Relaxed structures: amorphous SiO2/HfO2 with an oxide layer of 50% Al and 50% Pa

Each slab has the added oxide between SiO2 below and HfO2 above. Learned potentials melted, quenched and relaxed it. DFT then relaxed only its middle, for up to 12 steps.

A slab (Al4Hf24O112Pa4Si24), relaxed in r2SCAN:
168
Lattice="10.5 0 0 0 10.5 0 0 0 30" pbc="T T F"
O 8.882 0.385 5.477
O 0.942 1.291 5.57
O 3.593 0.827 5.704
O 0.524 9.231 5.699
O 6.196 0.616 5.789
O 0.556 6.672 5.931
Si 10.387 0.167 6.057
O 2.601 3.229 6.212
Si 7.65 1.052 6.323
Si 2.325 1.642 6.313
O 7.774 2.646 6.27
O 9.667 4.363 6.428
O 2.803 8.039 6.436
O 5.389 7.23 6.619
Si 1.197 8.036 6.552
Si 4.857 0.524 6.687
O 7.023 5.058 6.693
Si 8.195 3.984 7.049
O 4.294 5.002 7.024
Si 0.125 5.529 6.998
Si 5.708 5.776 7.28
Si 4.173 8.086 7.296
Si 2.924 4.26 7.427
O 4.696 9.592 7.389
O 10.269 0.291 7.667
O 1.544 5.079 7.658
O 7.701 0.554 7.875
O 2.305 1.253 7.916
O 4.858 1.587 7.945
O 9.619 6.216 8.091
O 0.794 8.129 8.149
O 8.339 3.732 8.646
O 8.791 8.791 8.571
Si 8.999 10.402 8.577
Si 3.509 1.893 8.823
O 3.242 3.494 8.832
O 3.883 7.493 8.79
Si 9.894 7.629 8.828
O 5.988 5.991 8.868
Si 4.896 6.752 9.823
O 9.352 0.309 10.087
Si 8.545 3.885 10.228
O 3.397 1.236 10.297
O 10.177 7.57 10.398
O 10.035 4.339 10.676
O 7.517 5.006 10.799
O 4.23 5.654 10.787
O 5.572 7.913 10.754
O 8.293 2.453 10.946
Si 9.142 1.139 11.456
O 1.962 4.729 11.505
Si 0.471 7.637 11.77
O 2.125 7.861 11.822
Si 3.575 1.111 11.904
Si 0.437 4.776 11.942
O 5.135 0.926 12.199
O 0.062 1.385 12.207
Si 6.882 5.052 12.273
Si 5.984 7.838 12.313
O 5.947 3.739 12.429
O 8.16 0.343 12.472
O 0.06 6.26 12.501
O 7.499 8.221 12.592
O 3 2.456 12.65
Pa 3.694 4.826 12.699
O 5.813 6.228 12.691
O 0.252 8.965 12.726
O 2.594 10.46 12.687
Si 1.932 8.981 13.043
O 0.305 3.867 13.299
O 8.088 5.313 13.296
O 4.915 8.588 13.306
Pa 6.497 1.866 13.598
O 8.466 2.607 13.557
Al 8.094 9.488 13.601
Pa 1.162 1.854 14.003
O 2.545 5.749 14.148
O 6.604 10.24 14.387
O 2.165 8.386 14.508
O 4.5 4.084 14.595
Pa 9.053 4.248 14.765
Si 5.501 9.078 14.773
O 4.866 1.551 14.91
O 9.002 9.377 15.05
O 0.87 0.275 15.28
O 6.427 7.92 15.334
O 2.517 2.604 15.438
O 7.059 3.258 15.425
Si 4.115 2.831 15.542
O 10.244 2.753 15.64
O 0.047 5.718 15.693
Hf 1.796 6.78 15.688
O 4.386 9.434 15.88
O 7.957 5.833 16.337
Hf 10.126 9.838 16.487
O 0.342 7.957 16.644
O 5.497 5.852 16.884
Al 9.527 6.699 16.86
Al 6.735 7.24 16.861
O 4.75 3.064 17.049
Hf 6.673 4.269 17.052
Al 10.026 2.598 17.409
O 9.246 1.01 17.475
O 2.631 6.278 17.566
O 8.28 7.877 17.605
O 8.668 3.819 17.681
Hf 4.333 9.484 17.824
O 1.165 2.828 17.988
O 5.431 0.528 18.122
O 2.368 9.72 18.085
O 5.514 7.877 18.186
O 10.093 6.137 18.513
Hf 4.521 6.033 18.65
O 10.03 9.533 18.774
O 5.824 4.313 18.933
Hf 5.091 2.255 18.973
Hf 8.879 0.741 19.521
Hf 1.602 6.152 19.516
O 9.683 2.619 19.596
Hf 9.145 4.58 19.566
Hf 8.943 7.923 19.555
O 3.327 1.379 19.712
O 3.205 4.667 19.656
O 3.22 7.651 19.685
O 7.028 2.015 19.804
Hf 1.412 9.513 19.75
Hf 1.313 2.592 19.887
O 7.798 6.153 19.932
O 7.69 9.569 19.957
O 0.51 7.742 20.241
O 0.555 0.743 20.266
O 0.578 4.569 20.28
O 5.062 6.183 20.87
O 4.983 9.653 21.01
O 4.962 2.681 21.099
O 8.397 4.256 21.495
Hf 4.023 0.873 21.641
O 8.452 0.907 21.573
Hf 3.982 4.449 21.626
O 2.556 6.155 21.642
Hf 4.024 7.903 21.607
O 8.418 7.88 21.581
O 2.542 9.634 21.57
O 2.531 2.754 21.659
Hf 6.931 2.639 21.894
Hf 6.93 6.143 21.893
Hf 6.931 9.64 21.897
O 6.041 0.89 22.519
O 6.043 4.391 22.512
O 6.04 7.89 22.52
O 0.016 2.63 22.55
O 0.015 6.136 22.553
O 0.015 9.634 22.562
Hf 9.453 0.888 23.266
Hf 9.455 4.389 23.253
Hf 9.453 7.888 23.262
O 3.093 0.886 23.439
O 3.095 4.39 23.438
O 3.097 7.888 23.45
Hf 1.767 2.635 23.486
Hf 1.768 6.137 23.488
Hf 1.768 9.634 23.492
O 8.239 2.638 23.613
O 8.237 6.132 23.609
O 8.236 9.634 23.619
O 0.728 0.888 24.335
O 0.728 4.383 24.326
O 0.727 7.883 24.334

A slab (Al4Hf24O112Pa4Si24), relaxed in r2SCAN:
168
Lattice="10.5 0 0 0 10.5 0 0 0 29" pbc="T T F"
O 8.595 2.858 5.116
O 0.786 3.398 5.292
O 10.207 0.818 5.38
O 5.875 2.416 5.437
O 2.65 5.409 5.454
O 3.262 2.797 5.59
Si 10.053 2.413 5.718
O 3.583 8.041 5.664
O 1.741 9.798 5.656
O 4.184 0.282 5.876
Si 7.246 3.088 6.017
Si 2.167 3.931 5.995
Si 4.482 1.883 6.121
O 9.866 8.601 6.074
O 5.073 6.066 6.228
Si 0.245 10.005 6.19
O 7.181 4.684 6.299
Si 3.532 6.531 6.268
O 7.477 7.368 6.265
Si 3.209 9.513 6.251
Si 6.567 6.095 6.802
Si 8.673 8.107 7.098
O 10.048 2.59 7.328
O 7.49 2.323 7.426
O 2.063 4.099 7.629
O 4.572 2.184 7.71
O 2.935 6.519 7.788
O 0.291 10.341 7.78
O 3.147 9.309 7.854
O 8.343 9.506 7.893
Si 8.811 2.454 8.348
O 6.499 6.269 8.423
O 8.938 7.068 8.367
Si 2.335 5.307 8.7
Si 9.527 10.202 8.79
Si 4.728 1.497 9.172
Si 3.455 10.08 9.233
O 5.09 10.38 9.153
O 8.985 1.142 9.275
O 8.683 3.723 9.276
Si 7.702 6.735 9.431
O 3.135 1.186 9.498
O 0.939 5.655 9.474
O 3.37 4.917 9.898
O 10.021 9.366 10.061
O 5.675 2.164 10.304
O 7.8 8.035 10.434
O 2.759 9.313 10.417
O 7.699 5.59 10.572
Si 8.434 4.185 10.79
Si 0.414 5.624 11.02
Si 9.28 8.362 11.073
O 10.149 7.02 11.295
O 9.899 4.424 11.422
Si 3.212 5.535 11.401
O 3.342 7.113 11.369
O 7.626 3.154 11.706
Si 6.385 2.103 11.787
Si 2.903 8.594 11.838
O 1.696 5.28 11.954
O 6.978 0.713 12.395
O 4.34 4.961 12.379
O 9.102 9.14 12.495
O 1.51 8.806 12.637
O 1.259 1.272 12.79
O 4.115 9.092 12.753
O 5.297 2.599 12.87
Si 4.466 3.816 13.511
O 6.575 7.777 13.575
O 2.938 3.336 13.827
O 8.406 5.532 13.828
Si 1.627 2.382 13.902
Pa 7.79 9.924 13.924
Hf 1.043 10.161 14.006
Al 4.891 8.307 14.065
O 0.334 3.234 14.409
Si 7.583 6.785 14.415
Al 9.387 4.277 14.637
O 5.303 4.451 14.767
O 9.725 0.211 14.854
O 8.723 7.872 14.991
O 2.032 1.273 15.082
O 4.182 7.038 15.064
O 5.201 9.681 15.113
O 8.1 3.181 15.275
O 2.305 9.185 15.29
O 7.366 0.395 15.573
O 5.093 1.995 15.619
O 6.865 6.42 15.816
O 10.268 5.141 15.921
Al 6.267 3.304 15.967
Al 5.18 5.901 16.109
Pa 3.936 0.467 16.19
Hf 8.769 1.565 16.392
O 2.4 5.441 16.351
Hf 2.713 7.574 16.47
Hf 9.353 6.786 16.666
Pa 1.462 3.841 17.107
O 0.678 7.684 17.063
O 5.543 4.47 17.185
O 7.119 2.403 17.318
O 10.441 2.271 17.428
O 2.863 1.951 17.505
O 3.504 9.118 17.578
O 4.494 6.748 17.657
O 8.488 5.396 17.763
O 8.956 8.181 18.153
O 8.545 0.759 18.341
O 5.095 0.917 18.287
O 3.07 4.535 18.707
O 0.491 4.84 18.797
O 1.213 10.332 18.779
Hf 0.363 8.568 18.981
Hf 5.164 4.904 19.091
Pa 6.742 1.601 19.227
Hf 4.268 8.284 19.239
O 6.164 8.953 19.254
Hf 10.363 1.276 19.375
O 1.947 7.385 19.357
Hf 3.169 1.375 19.476
O 6.806 3.673 19.537
Hf 8.612 4.814 19.561
O 1.478 2.378 19.743
O 6.825 6.21 19.666
Hf 7.753 7.953 19.746
Hf 1.984 5.473 19.96
O 4.477 2.836 20.09
O 9.276 2.903 20.124
O 4.135 6.381 20.21
O 9.49 6.606 20.212
O 9.606 9.811 20.192
O 3.874 10.039 20.187
O 2.862 1.227 21.803
O 8.112 1.233 21.797
O 2.858 4.731 21.801
O 8.107 4.733 21.799
O 2.861 8.231 21.804
O 8.11 8.225 21.801
O 0.138 1.226 22
O 5.389 1.227 21.99
O 0.136 4.728 22.004
O 5.385 4.727 21.991
O 0.138 8.221 22.002
O 5.387 8.228 21.992
Hf 4.272 2.977 22.282
Hf 9.523 2.977 22.285
Hf 4.271 6.477 22.281
Hf 9.521 6.474 22.291
Hf 4.271 9.978 22.285
Hf 9.525 9.975 22.284
Hf 1.609 1.225 23.389
Hf 6.859 1.227 23.381
Hf 1.61 4.725 23.39
Hf 6.856 4.726 23.382
Hf 1.609 8.224 23.391
Hf 6.856 8.226 23.383
O 0.46 2.975 23.816
O 2.902 2.976 23.755
O 5.708 2.977 23.808
O 8.15 2.979 23.754
O 0.462 6.474 23.822
O 2.905 6.477 23.758
O 5.709 6.477 23.807
O 8.15 6.476 23.762
O 0.46 9.973 23.814
O 2.902 9.979 23.761
O 5.71 9.978 23.809
O 8.15 9.98 23.751

A slab (Al4Hf24O112Pa4Si24), relaxed in r2SCAN:
168
Lattice="10.5 0 0 0 10.5 0 0 0 29" pbc="T T F"
O 2.804 2.815 5.212
O 8.186 3.61 5.193
O 4.209 0.537 5.423
O 5.684 2.677 5.359
O 9.304 6.249 5.45
O 0.268 4.088 5.533
O 7.726 0.898 5.577
O 0.856 7.983 5.635
Si 4.201 2.12 5.785
Si 7.235 2.443 5.868
Si 9.264 4.665 5.867
O 3.549 8.567 5.943
O 8.827 8.846 5.876
O 6.186 9.282 5.856
Si 1.425 3.113 6.104
Si 9.853 7.605 6.186
Si 4.667 9.713 6.244
Si 7.643 9.903 6.269
O 0.707 1.694 6.497
Si 2.077 8.446 6.618
O 1.689 9.894 7.223
O 4.124 2.274 7.391
O 8.797 4.752 7.421
O 7.365 2.613 7.49
O 1.978 3.761 7.489
Si 0.971 0.713 7.78
O 10.065 7.369 7.812
O 4.688 10.034 7.832
O 2.145 7.383 7.851
O 7.71 10.076 7.879
Si 2.926 2.761 8.358
Si 7.881 3.848 8.408
O 10.11 0.345 8.543
O 1.993 1.491 8.788
Si 0.854 7.152 8.816
O 6.665 4.766 8.947
Si 8.711 10.274 9.134
Si 4.393 10.013 9.413
O 3.564 3.589 9.582
O 8.766 3.372 9.669
O 0.829 5.777 9.69
O 2.828 9.898 9.732
O 0.824 8.312 9.916
O 8.91 8.946 10.017
O 4.98 0.875 10.099
O 8.018 0.783 10.197
O 5.08 8.784 10.192
Si 6.865 5.543 10.344
O 8.157 6.528 10.288
O 5.593 6.4 10.707
Si 1.777 9.28 10.782
Si 8.454 7.889 11.136
Si 3.266 3.771 11.159
Si 0.751 5.18 11.21
Si 8.636 3.704 11.255
O 1.629 3.815 11.297
Si 5.56 7.85 11.403
O 7.178 4.408 11.49
Si 4.905 1.194 11.689
O 9.78 4.716 11.677
O 0.924 10.332 11.651
Si 7.987 0.982 11.794
O 2.653 8.345 11.775
O 7.052 8.393 11.78
O 4.041 2.547 11.916
O 3.798 5.097 11.929
O 8.746 2.376 12.135
O 6.443 1.144 12.323
O 1.118 6.256 12.358
O 9.424 7.57 12.386
O 4.072 0.088 12.568
O 8.715 10.362 12.702
O 4.912 7.685 12.882
Al 10.459 10.219 13.132
Si 0.204 7.179 13.348
O 0.746 8.691 13.733
Pa 3.285 8.982 13.662
Pa 4.201 5.397 14.046
O 0.41 1.138 14.081
O 2.599 3.501 14.28
O 2.749 7.008 14.269
Al 1.146 2.647 14.542
O 7.459 7.804 14.699
O 0.049 6.383 14.778
Pa 7.238 9.782 14.897
O 5.059 3.866 15.009
O 10.102 3.36 15.135
O 5.091 9.775 15.146
O 9.29 10.049 15.198
O 5.157 6.575 15.564
O 2.751 9.081 15.848
Hf 9.711 1.32 15.949
O 2.941 5.246 16.077
O 7.689 1.343 16.182
O 1.606 2.016 16.197
Hf 3.479 3.244 16.219
Hf 10.02 5.05 16.303
Hf 2.192 7.066 16.286
Hf 6.834 6.925 16.437
O 4.476 1.478 16.494
Al 3.886 10.277 16.617
O 8.209 5.488 16.672
O 7.184 8.935 16.903
O 0.609 6.482 17.474
O 10.191 0.619 17.768
O 10.336 3.575 17.794
O 2.567 0.13 17.942
O 5.071 3.557 17.88
Pa 6.245 1.838 17.977
O 5.016 10.103 18.042
O 2.565 3.45 18.084
O 3.015 7.289 18.058
Hf 1.462 1.791 18.305
O 5.994 7.265 18.299
Al 6.364 9.028 18.558
O 7.782 2.915 18.9
O 7.577 10.253 19.102
Hf 1.352 6.936 19.404
Hf 3.866 3.662 19.623
Hf 9.485 3.653 19.575
Hf 4.377 6.971 19.602
Hf 9.461 10.41 19.567
Hf 3.599 10.273 19.694
O 2.733 5.547 19.84
O 2.685 1.712 19.931
O 5.267 1.836 19.895
O 10.47 8.77 19.908
O 10.415 1.845 19.991
O 0.011 5.374 20.039
O 5.24 5.198 20.098
O 2.665 8.549 20.064
O 5.311 8.854 20.107
O 9.322 0.045 21.72
O 4.071 0.052 21.719
O 4.068 3.54 21.716
O 9.319 3.548 21.719
O 4.073 7.046 21.715
O 9.321 7.045 21.72
O 1.348 0.045 21.917
O 6.601 0.046 21.91
O 1.346 3.546 21.915
O 6.597 3.543 21.913
O 1.349 7.044 21.909
O 6.599 7.046 21.916
Hf 0.234 1.795 22.203
Hf 5.482 1.794 22.203
Hf 0.233 5.295 22.203
Hf 5.486 5.294 22.199
Hf 0.235 8.794 22.204
Hf 5.487 8.796 22.201
Hf 2.821 0.045 23.305
Hf 8.07 0.045 23.303
Hf 2.82 3.544 23.302
Hf 8.067 3.544 23.303
Hf 2.821 7.043 23.298
Hf 8.071 7.044 23.306
O 1.672 1.795 23.731
O 4.113 1.796 23.679
O 6.921 1.794 23.729
O 9.362 1.797 23.674
O 1.674 5.297 23.728
O 4.115 5.294 23.669
O 6.922 5.295 23.728
O 9.364 5.296 23.678
O 1.674 8.792 23.729
O 4.115 8.796 23.671
O 6.923 8.798 23.731
O 9.365 8.795 23.676

A slab (Al4Hf24O112Pa4Si24), relaxed in r2SCAN:
168
Lattice="10.5 0 0 0 10.5 0 0 0 29" pbc="T T F"
O 7.322 1.73 5.181
O 6.641 9.567 5.261
O 9.236 10.458 5.29
O 7.495 7.1 5.447
O 0.609 8.67 5.406
O 7.77 4.581 5.499
O 1.306 0.767 5.65
Si 7.697 0.242 5.734
O 10.034 6.24 5.713
O 4.83 7.526 5.849
O 2.22 6.694 5.907
Si 0.179 10.134 5.944
Si 6.352 8.117 5.993
O 3.028 2.708 6.12
Si 7.357 3.101 6.088
Si 8.454 5.959 6.089
O 4.219 4.967 6.209
Si 0.727 7.261 6.207
Si 3.73 6.478 6.473
O 5.844 3.1 6.705
Si 1.938 1.7 6.822
Si 4.263 3.494 6.876
O 8.655 2.882 7.016
O 7.672 0.173 7.368
O 0.671 2.4 7.623
O 6.643 8.289 7.576
O 0.143 10.117 7.575
O 8.443 6.073 7.722
O 0.541 7.594 7.807
O 2.887 0.908 7.908
O 3.634 6.554 8.071
Si 9.725 2.888 8.204
Si 7.491 9.409 8.377
O 3.903 3.24 8.468
Si 0.024 8.908 8.655
O 10.012 4.357 8.838
O 8.906 8.723 8.806
Si 3.582 1.758 9.14
Si 8.827 5.461 9.173
O 9.346 1.693 9.265
O 4.528 8.528 9.506
Si 3.908 7.035 9.582
O 4.714 0.734 9.664
O 7.396 4.907 9.721
O 6.794 9.814 9.74
O 0.486 9.846 9.909
O 4.878 5.886 10.25
Si 5.261 9.806 10.169
Si 10.037 0.713 10.365
O 9.463 6.377 10.38
O 2.484 7.293 10.393
O 2.799 2.146 10.481
Si 6.255 5.215 10.851
O 0.428 1.71 11.264
O 9.024 0.011 11.369
O 6.108 3.801 11.68
Si 1.838 2.298 11.755
O 5.211 9.57 11.757
O 6.817 6.319 11.882
Si 2.01 7.736 11.896
Si 9.696 6.619 11.973
O 1.69 3.832 12.219
O 0.863 6.582 12.252
O 1.194 9.124 12.3
Al 9.866 9.552 12.517
O 9.107 7.989 12.555
O 3.429 7.775 12.7
O 2.258 1.364 13.037
O 8.207 2.506 12.99
Si 6.717 3.093 13.04
O 9.263 5.457 13.039
Si 4.648 8.808 13.047
O 5.733 1.943 13.611
Hf 0.711 4.697 13.678
Hf 7.098 6.303 13.822
O 10.136 0.203 13.893
O 5.828 8.057 13.88
O 4.001 10.017 13.933
Al 9.384 1.878 14.119
O 6.645 4.325 14.189
O 0.168 3.023 14.409
Pa 1.839 10.333 14.398
O 2.19 5.594 14.707
O 1.532 8.234 14.763
Pa 5.437 0.881 15.431
O 8.032 7.205 15.36
O 5.656 6.145 15.482
Si 1.559 6.822 15.562
O 8.656 1.931 15.746
O 0.032 6.224 15.727
O 6.871 9.922 15.722
O 3.609 1.823 15.958
Al 6.004 4.467 16.045
Hf 6.061 8.035 16.103
O 4.446 9.289 16.207
O 6.184 2.686 16.46
O 1.857 10.148 16.5
O 7.605 4.791 16.796
Hf 8.956 6.325 16.941
O 2.34 7.076 16.99
O 4.644 4.453 17.343
Pa 8.337 2.737 17.536
O 7.351 7.926 17.723
O 9.916 0.608 17.94
O 4.827 0.707 17.866
Hf 3.743 2.569 17.893
O 9.899 4.521 17.852
O 9.89 7.919 17.913
Pa 3.29 9.552 17.908
O 4.775 7.523 17.983
O 7.41 0.792 18.16
Hf 3.462 5.839 18.221
Hf 8.575 9.598 18.328
O 2.345 4.002 18.416
O 2.35 1.24 18.615
O 7.137 3.187 19.236
Hf 0.646 0.715 19.445
Hf 0.592 4.427 19.426
O 1.782 9.302 19.375
Hf 5.943 0.722 19.532
O 1.901 6.222 19.493
Hf 6.167 7.639 19.501
Hf 0.528 7.68 19.549
O 7.191 5.996 19.616
O 4.678 2.449 19.845
O 7.179 9.43 19.794
O 10.27 2.558 19.878
Al 6.213 4.569 19.866
O 4.695 5.771 19.921
O 4.625 9.57 19.886
O 9.93 6.028 20.043
O 9.829 9.514 19.992
O 0.578 0.762 21.624
O 5.827 0.762 21.614
O 0.577 4.26 21.621
O 5.825 4.265 21.614
O 0.579 7.765 21.62
O 5.827 7.761 21.612
O 3.3 0.765 21.807
O 8.553 0.762 21.814
O 3.296 4.263 21.806
O 8.551 4.264 21.814
O 3.301 7.763 21.814
O 8.549 7.766 21.809
Hf 4.416 2.514 22.093
Hf 9.668 2.514 22.106
Hf 4.413 6.012 22.096
Hf 9.664 6.016 22.099
Hf 4.416 9.515 22.094
Hf 9.668 9.513 22.105
Hf 1.834 0.762 23.205
Hf 7.08 0.761 23.2
Hf 1.83 4.261 23.204
Hf 7.077 4.263 23.2
Hf 1.83 7.762 23.204
Hf 7.077 7.762 23.199
O 0.535 2.514 23.582
O 2.979 2.513 23.623
O 5.784 2.515 23.567
O 8.225 2.513 23.627
O 0.532 6.017 23.572
O 2.974 6.009 23.624
O 5.78 6.013 23.571
O 8.222 6.015 23.623
O 0.538 9.512 23.579
O 2.98 9.516 23.623
O 5.784 9.514 23.568
O 8.226 9.511 23.627

A slab (Al4Hf24O112Pa4Si24), relaxed in r2SCAN:
168
Lattice="10.5 0 0 0 10.5 0 0 0 29" pbc="T T F"
O 9.89 1.242 5.114
O 2.17 0.05 5.155
O 4.675 0.869 5.18
O 7.197 1.579 5.357
O 4.207 8.718 5.516
O 5.341 3.475 5.635
Si 0.76 0.581 5.807
Si 3.661 10.243 5.785
Si 5.706 1.906 5.9
O 4.379 6.017 5.894
O 2.787 3.875 5.997
Si 8.631 1.666 6.107
Si 4.265 4.461 6.349
Si 4.683 7.5 6.507
O 0.191 9.733 6.514
O 1.183 1.843 6.733
O 8.65 3.185 6.696
O 0.354 4.46 6.665
O 6.298 7.531 6.768
Si 1.56 3.396 6.944
O 8.454 5.859 7.071
O 8.646 0.603 7.35
Si 9.352 4.511 7.3
O 3.704 10.429 7.41
O 5.608 1.663 7.517
Si 7.62 7.162 7.655
O 8.622 8.437 7.652
Si 9.533 9.768 7.657
O 3.813 7.754 7.863
O 4.452 4.374 7.973
Si 4.726 0.668 8.44
O 2.054 3.38 8.489
O 1.637 8.558 8.845
O 9.582 4.357 8.896
Si 3.603 3.439 9.086
O 10.118 10.072 9.136
O 7.165 6.865 9.206
Si 2.952 7.707 9.166
O 4.018 1.876 9.32
O 5.522 10.084 9.274
O 2.515 6.223 9.515
Si 0.835 9.403 9.953
Al 0 3.743 10.203
O 3.854 8.278 10.374
O 3.448 4.144 10.538
Si 5.048 9.334 10.638
O 1.885 10.438 10.586
Si 7.069 7.157 10.803
Si 2.439 5.393 10.89
O 0.858 4.973 11.027
O 0.295 8.367 11.05
O 6.356 8.572 11.127
O 0.205 2.433 11.296
O 8.508 7.279 11.509
O 6.175 6.02 11.571
O 4.429 10.464 11.589
Si 2.843 0.175 11.887
O 2.63 1.735 12.222
Si 9.625 8.273 12.162
O 2.582 6.148 12.286
Si 1.153 2.275 12.616
O 9.135 9.736 12.578
O 2.398 9.755 13.108
O 7.226 2.694 13.178
Si 5.85 5.865 13.16
O 9.454 4.319 13.276
O 10.262 7.469 13.435
O 1.534 3.61 13.46
O 4.698 4.762 13.493
Pa 0.812 5.539 13.543
O 6.372 10.013 13.648
O 0.535 1.204 13.692
O 5.529 7.362 13.823
Al 9.625 0.18 13.935
Si 8.02 3.918 13.887
O 7.182 5.349 13.928
Al 6.804 1.185 13.986
Si 6.38 8.651 14.49
O 8.396 0.979 14.847
Si 3.983 4.664 14.973
O 2.791 5.792 15.007
O 7.825 8.173 15.015
Hf 1.917 10.238 14.975
O 10.372 9.663 15.144
O 3.57 0.623 15.523
O 6.004 1.494 15.506
O 8.012 3.659 15.533
O 10.464 5.919 15.457
O 2.293 8.367 15.456
O 3.565 3.315 15.679
O 5.323 8.905 15.793
O 5.067 5.525 15.903
Hf 3.844 7.362 15.955
Pa 9.826 7.79 16.031
Al 5.172 0.169 16.353
Hf 7.802 1.765 16.653
O 1.392 0.768 16.905
Pa 7.066 5.206 16.961
Hf 2.99 2.069 17.153
O 8.25 6.899 17.388
O 0.581 8.679 17.505
O 6.791 0.182 17.552
O 9.325 2.523 17.623
O 6.484 3.216 17.603
O 4.24 0.416 17.835
O 3.388 7.332 17.857
O 1.523 3.282 17.988
O 10.47 6.287 18.135
O 5.867 6.278 18.17
O 9.23 10.253 18.429
Hf 0.739 0.099 18.653
O 3.989 3.147 18.692
Hf 1.434 7.317 18.862
O 8.059 4.776 19.142
O 2.105 9.236 19.405
O 2.385 1.298 19.496
Hf 5.817 3.031 19.5
Hf 9.35 3.091 19.478
Hf 4.457 6.563 19.535
Hf 8.995 6.611 19.483
O 2.615 5.634 19.579
Pa 7.583 10.211 19.593
O 7.639 1.908 19.713
Hf 2.172 3.583 19.715
O 7.744 8.21 19.737
Hf 3.762 10.303 19.669
O 10.422 1.456 20.104
O 4.917 8.486 20.078
O 5.288 1.165 20.198
O 0.156 4.542 20.171
O 5.322 4.833 20.23
O 10.487 7.933 20.153
O 3.859 3.074 21.781
O 9.11 3.068 21.777
O 3.852 6.583 21.785
O 9.104 6.578 21.778
O 3.85 10.081 21.782
O 9.1 10.079 21.776
O 1.137 3.075 21.97
O 6.387 3.076 21.97
O 1.13 6.578 21.977
O 6.379 6.579 21.979
O 1.128 10.079 21.977
O 6.378 10.077 21.978
Hf 0.016 1.327 22.262
Hf 5.266 1.328 22.265
Hf 0.021 4.823 22.261
Hf 5.27 4.825 22.266
Hf 0.015 8.329 22.263
Hf 5.263 8.329 22.271
Hf 2.603 3.076 23.364
Hf 7.854 3.073 23.361
Hf 2.601 6.578 23.367
Hf 7.854 6.576 23.363
Hf 2.599 10.079 23.367
Hf 7.851 10.076 23.363
O 3.894 1.328 23.739
O 9.144 1.323 23.736
O 3.898 4.827 23.735
O 9.149 4.822 23.729
O 3.893 8.333 23.743
O 9.145 8.328 23.733
O 1.452 1.331 23.791
O 6.704 1.329 23.791
O 1.457 4.825 23.79
O 6.71 4.824 23.791
O 1.452 8.328 23.79
O 6.704 8.327 23.793
